Relaxed structures from a DFT study of an adlayer of CH3 on Ir(111)

They can include metastable forms and reference structures, such as a clean host or a free molecule. Learned potentials proposed many of the starting structures, and made any amorphous part.

A slab (C11H33Ir96), relaxed in rev-vdW-DF2 with the first 64 atoms held:
140
Lattice="10.9144 0 0 -5.4572 9.4522 0 0 0 27.5" pbc="T T F"
Ir 1.364 0.788 6
Ir 4.093 0.788 6
Ir 6.822 0.788 6
Ir 9.55 0.788 6
Ir 0 3.151 6
Ir 2.729 3.151 6
Ir 5.457 3.151 6
Ir 8.186 3.151 6
Ir -1.364 5.514 6
Ir 1.364 5.514 6
Ir 4.093 5.514 6
Ir 6.822 5.514 6
Ir -2.729 7.877 6
Ir 0 7.877 6
Ir 2.729 7.877 6
Ir 5.457 7.877 6
Ir 0 0 8.228
Ir 2.729 0 8.228
Ir 5.457 0 8.228
Ir 8.186 0 8.228
Ir -1.364 2.363 8.228
Ir 1.364 2.363 8.228
Ir 4.093 2.363 8.228
Ir 6.822 2.363 8.228
Ir -2.729 4.726 8.228
Ir 0 4.726 8.228
Ir 2.729 4.726 8.228
Ir 5.457 4.726 8.228
Ir -4.093 7.089 8.228
Ir -1.364 7.089 8.228
Ir 1.364 7.089 8.228
Ir 4.093 7.089 8.228
Ir 0 1.575 10.456
Ir 2.729 1.575 10.456
Ir 5.457 1.575 10.456
Ir 8.186 1.575 10.456
Ir -1.364 3.938 10.456
Ir 1.364 3.938 10.456
Ir 4.093 3.938 10.456
Ir 6.822 3.938 10.456
Ir -2.729 6.301 10.456
Ir 0 6.301 10.456
Ir 2.729 6.301 10.456
Ir 5.457 6.301 10.456
Ir -4.093 8.665 10.456
Ir -1.364 8.665 10.456
Ir 1.364 8.665 10.456
Ir 4.093 8.665 10.456
Ir 1.364 0.788 12.684
Ir 4.093 0.788 12.684
Ir 6.822 0.788 12.684
Ir 9.55 0.788 12.684
Ir 0 3.151 12.684
Ir 2.729 3.151 12.684
Ir 5.457 3.151 12.684
Ir 8.186 3.151 12.684
Ir -1.364 5.514 12.684
Ir 1.364 5.514 12.684
Ir 4.093 5.514 12.684
Ir 6.822 5.514 12.684
Ir -2.729 7.877 12.684
Ir 0 7.877 12.684
Ir 2.729 7.877 12.684
Ir 5.457 7.877 12.684
Ir -0.002 0.01 14.873
Ir 2.757 0.004 14.9
Ir 1.377 2.337 14.922
Ir 9.558 2.329 14.899
Ir 4.095 2.374 14.93
Ir 6.821 2.365 14.91
Ir 0.027 4.724 14.893
Ir 5.448 4.738 14.939
Ir 8.177 4.715 14.856
Ir -1.33 7.093 14.906
Ir 6.811 7.09 14.869
Ir 0.007 9.437 14.917
Ir 2.711 9.45 14.943
Ir 2.74 4.73 14.959
Ir 1.374 7.079 14.972
Ir 4.073 7.085 14.96
Ir 5.456 1.564 17.037
Ir -1.388 3.948 16.964
Ir -2.718 6.294 16.976
Ir -4.077 8.671 16.973
Ir 1.393 3.9 17.056
Ir 6.87 3.985 17.137
Ir 4.09 8.692 17.073
Ir 2.772 1.538 17.203
Ir 8.139 1.61 17.195
Ir 4.15 3.924 17.171
Ir -0.015 6.235 17.219
Ir 2.738 6.28 17.215
Ir 5.492 6.362 17.199
Ir -1.397 8.624 17.162
Ir 1.325 8.674 17.172
Ir -0.009 1.58 17.313
C 10.544 0.268 18.928
C 0.292 2.883 18.938
H 1.142 3.67 18.914
H 4.235 8.907 18.913
C 7.565 4.494 19.079
C -1.996 8.213 19.149
C 4.507 3.699 19.236
C 2.77 1.483 19.312
C 8.089 1.748 19.302
H -0.592 3.446 19.25
H 8.534 4.053 19.302
H 7.664 5.57 19.26
C -0.236 5.847 19.297
C 2.715 6.101 19.315
C 5.747 6.786 19.271
C 1.118 8.84 19.255
H -4.94 9.187 19.281
H -2.056 7.149 19.375
H -2.973 8.639 19.371
H 4.987 2.742 19.485
H -1.205 5.401 19.529
H 6.702 7.274 19.486
H 6.132 0.346 19.55
H 7.114 2.102 19.649
H 5.136 4.501 19.589
H 2.3 5.134 19.608
H 0.48 8.049 19.618
H 2.005 0.806 19.698
H 8.264 0.774 19.742
H 3.743 1.161 19.691
H 8.857 2.421 19.688
H 2.564 2.468 19.717
H 0.535 5.188 19.686
H 3.718 6.146 19.724
H 4.953 7.424 19.66
H 2.098 8.726 19.725
H 10.148 0.869 19.753
H 0.643 2.288 19.79
H 3.56 3.773 19.768
H 6.847 4.086 19.802
H 2.101 6.882 19.756
H -1.267 8.68 19.824
H 5.732 5.869 19.861
H -0.176 6.762 19.885

A slab (C11H33Ir96), relaxed in rev-vdW-DF2 with the first 64 atoms held:
140
Lattice="10.9144 0 0 -5.4572 9.4522 0 0 0 27.5" pbc="T T F"
Ir 1.364 0.788 6
Ir 4.093 0.788 6
Ir 6.822 0.788 6
Ir 9.55 0.788 6
Ir 0 3.151 6
Ir 2.729 3.151 6
Ir 5.457 3.151 6
Ir 8.186 3.151 6
Ir -1.364 5.514 6
Ir 1.364 5.514 6
Ir 4.093 5.514 6
Ir 6.822 5.514 6
Ir -2.729 7.877 6
Ir 0 7.877 6
Ir 2.729 7.877 6
Ir 5.457 7.877 6
Ir 0 0 8.228
Ir 2.729 0 8.228
Ir 5.457 0 8.228
Ir 8.186 0 8.228
Ir -1.364 2.363 8.228
Ir 1.364 2.363 8.228
Ir 4.093 2.363 8.228
Ir 6.822 2.363 8.228
Ir -2.729 4.726 8.228
Ir 0 4.726 8.228
Ir 2.729 4.726 8.228
Ir 5.457 4.726 8.228
Ir -4.093 7.089 8.228
Ir -1.364 7.089 8.228
Ir 1.364 7.089 8.228
Ir 4.093 7.089 8.228
Ir 0 1.575 10.456
Ir 2.729 1.575 10.456
Ir 5.457 1.575 10.456
Ir 8.186 1.575 10.456
Ir -1.364 3.938 10.456
Ir 1.364 3.938 10.456
Ir 4.093 3.938 10.456
Ir 6.822 3.938 10.456
Ir -2.729 6.301 10.456
Ir 0 6.301 10.456
Ir 2.729 6.301 10.456
Ir 5.457 6.301 10.456
Ir -4.093 8.665 10.456
Ir -1.364 8.665 10.456
Ir 1.364 8.665 10.456
Ir 4.093 8.665 10.456
Ir 1.364 0.788 12.684
Ir 4.093 0.788 12.684
Ir 6.822 0.788 12.684
Ir 9.55 0.788 12.684
Ir 0 3.151 12.684
Ir 2.729 3.151 12.684
Ir 5.457 3.151 12.684
Ir 8.186 3.151 12.684
Ir -1.364 5.514 12.684
Ir 1.364 5.514 12.684
Ir 4.093 5.514 12.684
Ir 6.822 5.514 12.684
Ir -2.729 7.877 12.684
Ir 0 7.877 12.684
Ir 2.729 7.877 12.684
Ir 5.457 7.877 12.684
Ir 6.826 2.361 14.822
Ir 0.021 0.002 14.921
Ir -1.337 2.377 14.916
Ir 1.352 2.374 14.916
Ir 4.085 2.36 14.895
Ir -2.712 4.735 14.899
Ir 5.437 4.728 14.917
Ir -4.095 7.094 14.922
Ir -1.334 7.096 14.918
Ir 4.092 7.059 14.917
Ir -2.722 9.436 14.924
Ir 0.014 9.418 14.92
Ir 2.746 9.435 14.896
Ir 0.013 4.736 14.965
Ir 2.723 4.719 14.962
Ir 1.381 7.071 14.965
Ir 2.702 1.566 17.021
Ir 5.48 1.569 17.008
Ir 8.19 1.578 17.012
Ir 6.824 3.922 17.015
Ir -2.708 6.326 17.018
Ir 4.127 8.633 17.02
Ir -0.034 1.558 17.17
Ir 1.351 3.9 17.185
Ir 4.091 3.868 17.201
Ir -1.404 3.976 17.199
Ir -0.009 6.334 17.187
Ir 2.776 6.287 17.192
Ir 5.502 6.267 17.16
Ir -4.082 8.658 17.2
Ir -1.345 8.708 17.169
Ir 1.442 8.677 17.2
C 6.837 2.356 18.629
H 5.951 1.826 19.055
H 7.732 1.848 19.062
H 6.824 3.379 19.073
C -0.506 1.285 19.212
C 5.981 5.985 19.202
C -1.326 9.244 19.214
C 4.16 3.358 19.268
C 1.332 3.618 19.272
C -1.869 4.17 19.269
C 3.041 6.403 19.276
C -0.226 6.488 19.275
C -4.073 8.658 19.304
C 1.855 8.983 19.267
H 10.038 0.276 19.414
H 3.45 0.622 19.422
H 7.04 6.164 19.406
H 3.829 2.333 19.456
H -2.589 4.97 19.461
H 2.91 9.206 19.455
H 5.121 0.076 19.558
H 9.659 1.992 19.559
H 1.889 2.72 19.551
H 0.318 3.487 19.626
H 5.737 4.985 19.551
H 3.661 5.591 19.631
H -1.282 6.455 19.557
H 3.541 7.335 19.552
H 0.17 7.43 19.631
H 1.705 0.177 19.68
H 6.743 0.349 19.711
H 8.629 3.265 19.711
H 5.152 3.448 19.714
H 0.302 5.66 19.749
H -3.394 7.897 19.684
H 5.842 8.452 19.685
H 0.402 1.428 19.799
H 3.502 4.008 19.835
H -0.974 4.411 19.832
H 1.783 4.488 19.75
H 2.063 6.361 19.756
H 5.404 6.702 19.788
H 1.617 8.091 19.836
H -1.66 8.386 19.799

A slab (C11H33Ir96), relaxed in rev-vdW-DF2 with the first 64 atoms held:
140
Lattice="10.9144 0 0 -5.4572 9.4522 0 0 0 27.5" pbc="T T F"
Ir 1.364 0.788 6
Ir 4.093 0.788 6
Ir 6.822 0.788 6
Ir 9.55 0.788 6
Ir 0 3.151 6
Ir 2.729 3.151 6
Ir 5.457 3.151 6
Ir 8.186 3.151 6
Ir -1.364 5.514 6
Ir 1.364 5.514 6
Ir 4.093 5.514 6
Ir 6.822 5.514 6
Ir -2.729 7.877 6
Ir 0 7.877 6
Ir 2.729 7.877 6
Ir 5.457 7.877 6
Ir 0 0 8.228
Ir 2.729 0 8.228
Ir 5.457 0 8.228
Ir 8.186 0 8.228
Ir -1.364 2.363 8.228
Ir 1.364 2.363 8.228
Ir 4.093 2.363 8.228
Ir 6.822 2.363 8.228
Ir -2.729 4.726 8.228
Ir 0 4.726 8.228
Ir 2.729 4.726 8.228
Ir 5.457 4.726 8.228
Ir -4.093 7.089 8.228
Ir -1.364 7.089 8.228
Ir 1.364 7.089 8.228
Ir 4.093 7.089 8.228
Ir 0 1.575 10.456
Ir 2.729 1.575 10.456
Ir 5.457 1.575 10.456
Ir 8.186 1.575 10.456
Ir -1.364 3.938 10.456
Ir 1.364 3.938 10.456
Ir 4.093 3.938 10.456
Ir 6.822 3.938 10.456
Ir -2.729 6.301 10.456
Ir 0 6.301 10.456
Ir 2.729 6.301 10.456
Ir 5.457 6.301 10.456
Ir -4.093 8.665 10.456
Ir -1.364 8.665 10.456
Ir 1.364 8.665 10.456
Ir 4.093 8.665 10.456
Ir 1.364 0.788 12.684
Ir 4.093 0.788 12.684
Ir 6.822 0.788 12.684
Ir 9.55 0.788 12.684
Ir 0 3.151 12.684
Ir 2.729 3.151 12.684
Ir 5.457 3.151 12.684
Ir 8.186 3.151 12.684
Ir -1.364 5.514 12.684
Ir 1.364 5.514 12.684
Ir 4.093 5.514 12.684
Ir 6.822 5.514 12.684
Ir -2.729 7.877 12.684
Ir 0 7.877 12.684
Ir 2.729 7.877 12.684
Ir 5.457 7.877 12.684
Ir 0.01 0.005 14.882
Ir 1.376 2.336 14.919
Ir 9.562 2.333 14.903
Ir 4.083 2.365 14.919
Ir 6.814 2.353 14.883
Ir -2.721 4.737 14.86
Ir 0.025 4.734 14.878
Ir 2.733 4.732 14.946
Ir 5.437 4.748 14.896
Ir -4.082 7.084 14.908
Ir -1.336 7.085 14.949
Ir -2.704 9.445 14.914
Ir 0.001 9.422 14.921
Ir 2.715 9.451 14.937
Ir 1.373 7.084 14.981
Ir 4.08 7.098 14.953
Ir 5.444 1.549 17.022
Ir -1.387 3.949 16.962
Ir 1.395 3.91 17.038
Ir 6.827 3.951 16.983
Ir -4.062 8.671 17.006
Ir -2.724 6.237 17.136
Ir 4.093 8.698 17.067
Ir 2.758 1.563 17.214
Ir 8.118 1.649 17.184
Ir 4.162 3.926 17.153
Ir 0.021 6.255 17.228
Ir 2.765 6.267 17.204
Ir 5.49 6.361 17.185
Ir -1.393 8.639 17.182
Ir 1.352 8.689 17.189
Ir -0.021 1.568 17.302
C 0.206 2.926 18.88
H 1.078 3.684 18.878
H 4.179 8.933 18.92
C 10.429 0.34 18.963
H -0.685 3.519 19.123
C -2.83 5.405 19.093
C 4.763 3.599 19.162
C 5.694 6.854 19.246
C 2.684 1.687 19.321
C 7.966 2.131 19.254
H 5.077 2.561 19.346
H 7.204 4.776 19.269
C 0.053 5.999 19.324
C 2.89 6.019 19.297
C -1.736 8.539 19.256
C 1.271 8.959 19.276
H -1.974 4.785 19.352
H 6.581 7.469 19.435
H -5.056 9.325 19.401
H 6.314 0.486 19.53
H 6.962 2.469 19.529
H 5.585 4.244 19.473
H -2.789 8.695 19.51
H 8.658 2.912 19.571
H 2.223 5.227 19.64
H 3.887 5.747 19.607
H 4.824 7.385 19.627
H 1.937 0.999 19.728
H 9.937 0.965 19.713
H 2.454 2.698 19.654
H 0.357 5.011 19.663
H -1.434 7.582 19.651
H 0.618 8.219 19.722
H 2.272 8.873 19.718
H -1.138 9.309 19.744
H 8.174 1.235 19.84
H 3.649 1.429 19.75
H 0.479 2.365 19.784
H 3.901 3.805 19.803
H 5.8 5.937 19.833
H -0.919 6.168 19.768
H -2.875 6.253 19.788
H 0.756 6.689 19.77
H 2.613 6.964 19.778

A slab (C11H33Ir96), relaxed in rev-vdW-DF2 with the first 64 atoms held:
140
Lattice="10.9144 0 0 -5.4572 9.4522 0 0 0 27.5" pbc="T T F"
Ir 1.364 0.788 6
Ir 4.093 0.788 6
Ir 6.822 0.788 6
Ir 9.55 0.788 6
Ir 0 3.151 6
Ir 2.729 3.151 6
Ir 5.457 3.151 6
Ir 8.186 3.151 6
Ir -1.364 5.514 6
Ir 1.364 5.514 6
Ir 4.093 5.514 6
Ir 6.822 5.514 6
Ir -2.729 7.877 6
Ir 0 7.877 6
Ir 2.729 7.877 6
Ir 5.457 7.877 6
Ir 0 0 8.228
Ir 2.729 0 8.228
Ir 5.457 0 8.228
Ir 8.186 0 8.228
Ir -1.364 2.363 8.228
Ir 1.364 2.363 8.228
Ir 4.093 2.363 8.228
Ir 6.822 2.363 8.228
Ir -2.729 4.726 8.228
Ir 0 4.726 8.228
Ir 2.729 4.726 8.228
Ir 5.457 4.726 8.228
Ir -4.093 7.089 8.228
Ir -1.364 7.089 8.228
Ir 1.364 7.089 8.228
Ir 4.093 7.089 8.228
Ir 0 1.575 10.456
Ir 2.729 1.575 10.456
Ir 5.457 1.575 10.456
Ir 8.186 1.575 10.456
Ir -1.364 3.938 10.456
Ir 1.364 3.938 10.456
Ir 4.093 3.938 10.456
Ir 6.822 3.938 10.456
Ir -2.729 6.301 10.456
Ir 0 6.301 10.456
Ir 2.729 6.301 10.456
Ir 5.457 6.301 10.456
Ir -4.093 8.665 10.456
Ir -1.364 8.665 10.456
Ir 1.364 8.665 10.456
Ir 4.093 8.665 10.456
Ir 1.364 0.788 12.684
Ir 4.093 0.788 12.684
Ir 6.822 0.788 12.684
Ir 9.55 0.788 12.684
Ir 0 3.151 12.684
Ir 2.729 3.151 12.684
Ir 5.457 3.151 12.684
Ir 8.186 3.151 12.684
Ir -1.364 5.514 12.684
Ir 1.364 5.514 12.684
Ir 4.093 5.514 12.684
Ir 6.822 5.514 12.684
Ir -2.729 7.877 12.684
Ir 0 7.877 12.684
Ir 2.729 7.877 12.684
Ir 5.457 7.877 12.684
Ir -1.345 2.381 14.854
Ir 1.364 2.368 14.887
Ir 4.095 2.369 14.879
Ir 6.836 2.366 14.895
Ir 5.461 4.723 14.95
Ir -2.742 4.753 14.916
Ir 0.024 4.753 14.915
Ir 4.101 7.047 14.922
Ir -5.438 9.434 14.901
Ir -2.724 9.416 14.923
Ir 0.009 9.416 14.922
Ir 2.727 9.42 14.891
Ir 2.732 4.722 14.952
Ir -4.085 7.081 14.962
Ir -1.356 7.089 14.966
Ir 1.371 7.074 14.96
Ir 2.703 1.574 16.996
Ir 5.471 1.563 16.996
Ir 8.207 1.59 17.007
Ir -1.357 3.973 17.003
Ir 4.102 8.616 17.005
Ir -0.06 1.581 17.079
Ir 1.338 3.88 17.18
Ir 4.101 3.863 17.167
Ir 6.849 3.884 17.183
Ir -2.723 6.278 17.178
Ir 0.003 6.324 17.18
Ir 2.743 6.259 17.189
Ir 5.462 6.308 17.174
Ir -4.11 8.711 17.193
Ir -1.356 8.724 17.183
Ir 1.421 8.699 17.195
H 8.556 1.537 18.875
C 9.7 1.593 18.86
C 4.169 3.145 19.163
C 7.051 3.401 19.247
C -1.342 9.362 19.209
H 4.902 2.347 19.314
C 1.098 3.474 19.255
C -2.678 5.974 19.255
C 2.771 6.056 19.273
C -0.014 6.51 19.265
C 5.447 6.571 19.259
C -4.236 9.136 19.265
C 1.803 9.089 19.256
H 3.429 0.739 19.392
H -1.042 2.511 19.429
H 5.108 0.221 19.535
H 1.462 0.724 19.502
H 7.043 0.674 19.532
H 9.952 0.715 19.464
H 1.145 2.408 19.493
H 6.758 2.372 19.476
H 3.206 2.745 19.481
H -1.872 5.299 19.539
H 2.85 8.892 19.52
H 8.079 3.545 19.59
H 0.124 3.839 19.596
H 3.583 5.427 19.599
H 7.318 5.535 19.597
H 1.859 5.602 19.609
H 0.892 6.978 19.592
H 6.367 7.002 19.606
H -0.833 7.119 19.602
H 4.642 7.243 19.553
H 5.675 8.926 19.638
H -0.086 5.526 19.731
H 5.309 5.598 19.741
H 2.867 7.04 19.734
H 1.877 3.979 19.824
H 4.447 3.967 19.835
H 6.39 4.053 19.822
H -2.546 6.938 19.754
H -3.533 8.499 19.804
H -1.667 8.534 19.846
H 1.164 8.467 19.884

A slab (C12H36Ir96), relaxed in rev-vdW-DF2 with the first 64 atoms held:
144
Lattice="10.9144 0 0 -5.4572 9.4522 0 0 0 27.5" pbc="T T F"
Ir 1.364 0.788 6
Ir 4.093 0.788 6
Ir 6.822 0.788 6
Ir 9.55 0.788 6
Ir 0 3.151 6
Ir 2.729 3.151 6
Ir 5.457 3.151 6
Ir 8.186 3.151 6
Ir -1.364 5.514 6
Ir 1.364 5.514 6
Ir 4.093 5.514 6
Ir 6.822 5.514 6
Ir -2.729 7.877 6
Ir 0 7.877 6
Ir 2.729 7.877 6
Ir 5.457 7.877 6
Ir 0 0 8.228
Ir 2.729 0 8.228
Ir 5.457 0 8.228
Ir 8.186 0 8.228
Ir -1.364 2.363 8.228
Ir 1.364 2.363 8.228
Ir 4.093 2.363 8.228
Ir 6.822 2.363 8.228
Ir -2.729 4.726 8.228
Ir 0 4.726 8.228
Ir 2.729 4.726 8.228
Ir 5.457 4.726 8.228
Ir -4.093 7.089 8.228
Ir -1.364 7.089 8.228
Ir 1.364 7.089 8.228
Ir 4.093 7.089 8.228
Ir 0 1.575 10.456
Ir 2.729 1.575 10.456
Ir 5.457 1.575 10.456
Ir 8.186 1.575 10.456
Ir -1.364 3.938 10.456
Ir 1.364 3.938 10.456
Ir 4.093 3.938 10.456
Ir 6.822 3.938 10.456
Ir -2.729 6.301 10.456
Ir 0 6.301 10.456
Ir 2.729 6.301 10.456
Ir 5.457 6.301 10.456
Ir -4.093 8.665 10.456
Ir -1.364 8.665 10.456
Ir 1.364 8.665 10.456
Ir 4.093 8.665 10.456
Ir 1.364 0.788 12.684
Ir 4.093 0.788 12.684
Ir 6.822 0.788 12.684
Ir 9.55 0.788 12.684
Ir 0 3.151 12.684
Ir 2.729 3.151 12.684
Ir 5.457 3.151 12.684
Ir 8.186 3.151 12.684
Ir -1.364 5.514 12.684
Ir 1.364 5.514 12.684
Ir 4.093 5.514 12.684
Ir 6.822 5.514 12.684
Ir -2.729 7.877 12.684
Ir 0 7.877 12.684
Ir 2.729 7.877 12.684
Ir 5.457 7.877 12.684
Ir 0.012 0.001 14.873
Ir 2.758 0.022 14.917
Ir 8.167 0.002 14.894
Ir 6.804 2.341 14.901
Ir -1.348 2.352 14.894
Ir -2.717 4.727 14.873
Ir 0.029 4.748 14.917
Ir 5.439 4.729 14.894
Ir -4.076 7.078 14.894
Ir 4.075 7.067 14.901
Ir 1.385 2.377 14.956
Ir 4.098 2.355 14.96
Ir 2.733 4.714 14.955
Ir -1.344 7.103 14.956
Ir 1.369 7.081 14.96
Ir 0.004 9.44 14.955
Ir -1.345 3.941 16.988
Ir 6.823 3.938 16.98
Ir -4.074 8.667 16.988
Ir 4.094 8.664 16.98
Ir -0.003 1.49 17.145
Ir 8.208 1.642 17.12
Ir -2.731 6.216 17.145
Ir 5.479 6.368 17.12
Ir 5.488 1.513 17.199
Ir 2.714 1.638 17.203
Ir 4.193 3.933 17.157
Ir 1.288 3.953 17.164
Ir 2.759 6.239 17.199
Ir -0.015 6.364 17.203
Ir -1.441 8.679 17.164
Ir 1.464 8.659 17.157
C -0.214 0.762 19.142
C 8.432 2.43 19.085
C -2.942 5.488 19.142
C 5.704 7.157 19.085
H -1.574 3.025 19.217
C 0.585 3.931 19.176
C 4.921 3.969 19.16
H -4.303 7.751 19.217
C -2.144 8.657 19.176
C 2.193 8.695 19.16
H 9.791 0.18 19.294
C 5.655 1.231 19.285
C 2.581 1.942 19.283
H 5.886 3.486 19.306
H -0.38 4.415 19.321
H 7.063 4.906 19.294
C 2.926 5.957 19.285
C -0.148 6.668 19.283
H 3.158 8.213 19.307
H -3.108 9.14 19.321
H 7.601 3.057 19.398
H 4.872 7.783 19.398
H 0.617 0.137 19.463
H 7.717 0.258 19.515
H 0.525 2.922 19.547
H 2.594 2.991 19.548
H -2.112 4.863 19.463
H 4.988 4.984 19.515
H -2.203 7.648 19.547
H -0.134 7.717 19.548
H 5.642 0.183 19.555
H 2.914 4.909 19.555
H 1.675 1.51 19.688
H 6.567 1.659 19.68
H -1.054 6.237 19.688
H 3.838 6.386 19.68
H 3.404 1.438 19.767
H -0.294 1.611 19.826
H 8.528 1.599 19.788
H 4.841 1.739 19.779
H 4.21 3.43 19.786
H 1.301 4.478 19.788
H 0.675 6.164 19.767
H -3.022 6.338 19.826
H 5.8 6.325 19.789
H 2.112 6.465 19.779
H 1.481 8.156 19.786
H -1.428 9.204 19.788

A slab (C12H36Ir96), relaxed in rev-vdW-DF2 with the first 64 atoms held:
144
Lattice="10.9144 0 0 -5.4572 9.4522 0 0 0 27.5" pbc="T T F"
Ir 1.364 0.788 6
Ir 4.093 0.788 6
Ir 6.822 0.788 6
Ir 9.55 0.788 6
Ir 0 3.151 6
Ir 2.729 3.151 6
Ir 5.457 3.151 6
Ir 8.186 3.151 6
Ir -1.364 5.514 6
Ir 1.364 5.514 6
Ir 4.093 5.514 6
Ir 6.822 5.514 6
Ir -2.729 7.877 6
Ir 0 7.877 6
Ir 2.729 7.877 6
Ir 5.457 7.877 6
Ir 0 0 8.228
Ir 2.729 0 8.228
Ir 5.457 0 8.228
Ir 8.186 0 8.228
Ir -1.364 2.363 8.228
Ir 1.364 2.363 8.228
Ir 4.093 2.363 8.228
Ir 6.822 2.363 8.228
Ir -2.729 4.726 8.228
Ir 0 4.726 8.228
Ir 2.729 4.726 8.228
Ir 5.457 4.726 8.228
Ir -4.093 7.089 8.228
Ir -1.364 7.089 8.228
Ir 1.364 7.089 8.228
Ir 4.093 7.089 8.228
Ir 0 1.575 10.456
Ir 2.729 1.575 10.456
Ir 5.457 1.575 10.456
Ir 8.186 1.575 10.456
Ir -1.364 3.938 10.456
Ir 1.364 3.938 10.456
Ir 4.093 3.938 10.456
Ir 6.822 3.938 10.456
Ir -2.729 6.301 10.456
Ir 0 6.301 10.456
Ir 2.729 6.301 10.456
Ir 5.457 6.301 10.456
Ir -4.093 8.665 10.456
Ir -1.364 8.665 10.456
Ir 1.364 8.665 10.456
Ir 4.093 8.665 10.456
Ir 1.364 0.788 12.684
Ir 4.093 0.788 12.684
Ir 6.822 0.788 12.684
Ir 9.55 0.788 12.684
Ir 0 3.151 12.684
Ir 2.729 3.151 12.684
Ir 5.457 3.151 12.684
Ir 8.186 3.151 12.684
Ir -1.364 5.514 12.684
Ir 1.364 5.514 12.684
Ir 4.093 5.514 12.684
Ir 6.822 5.514 12.684
Ir -2.729 7.877 12.684
Ir 0 7.877 12.684
Ir 2.729 7.877 12.684
Ir 5.457 7.877 12.684
Ir -1.365 2.395 14.863
Ir 1.362 2.38 14.884
Ir 4.109 2.379 14.863
Ir 6.838 2.385 14.878
Ir 2.739 4.732 14.948
Ir 4.1 7.064 14.945
Ir -2.719 9.417 14.905
Ir 0.002 9.419 14.905
Ir 2.72 9.43 14.884
Ir 5.472 9.421 14.878
Ir -2.715 4.746 14.961
Ir 0.004 4.747 14.967
Ir 5.469 4.735 14.958
Ir -4.08 7.076 14.97
Ir -1.353 7.077 14.959
Ir 1.367 7.075 14.972
Ir 0.023 1.594 16.967
Ir 2.736 1.586 16.973
Ir 5.494 1.578 16.973
Ir 8.236 1.557 17.019
Ir 4.077 8.62 17.036
Ir -1.369 8.724 17.143
Ir -1.348 3.931 17.207
Ir 1.377 3.874 17.171
Ir 4.113 3.888 17.192
Ir 6.848 3.868 17.16
Ir -2.722 6.304 17.189
Ir 0.01 6.341 17.184
Ir 2.737 6.268 17.179
Ir 5.47 6.318 17.185
Ir -4.093 8.719 17.197
Ir 1.366 8.715 17.21
C 9.425 0.764 18.628
H -0.497 1.167 18.93
H 4.073 9.083 18.864
C 4.04 0.199 19.05
C 6.825 3.111 19.142
H 3.194 0.877 19.208
C 1.363 3.124 19.157
H 4.939 0.772 19.284
H 5.982 2.449 19.333
C 4.119 3.608 19.284
C -1.35 3.724 19.306
C 2.752 6.143 19.265
C -2.715 6.231 19.276
C 0.038 6.637 19.259
C 5.456 6.64 19.262
C -4.236 9.201 19.274
C 1.453 9.163 19.293
H 8.741 1.052 19.434
H 0.483 2.545 19.402
H 2.222 2.492 19.371
H 7.72 2.562 19.404
H 1.373 0.809 19.478
H 6.921 0.783 19.489
H 4.195 2.556 19.569
H 1.921 5.548 19.621
H 7.386 5.612 19.638
H 3.656 5.691 19.612
H -1.798 5.817 19.64
H 0.959 7.084 19.562
H 6.358 7.115 19.585
H -0.765 7.291 19.574
H 4.629 7.282 19.562
H -1.284 2.693 19.653
H 3.22 4.002 19.726
H -2.248 4.139 19.732
H 4.959 4.134 19.721
H -0.502 4.243 19.732
H 2.7 7.143 19.697
H -2.797 7.238 19.682
H 2.35 8.735 19.75
H 5.715 8.924 19.7
H 1.385 3.978 19.848
H 6.742 3.97 19.822
H -0.039 5.68 19.773
H 5.384 5.681 19.781
H -3.47 8.668 19.839
H -1.513 8.85 19.799
H 0.594 8.758 19.817
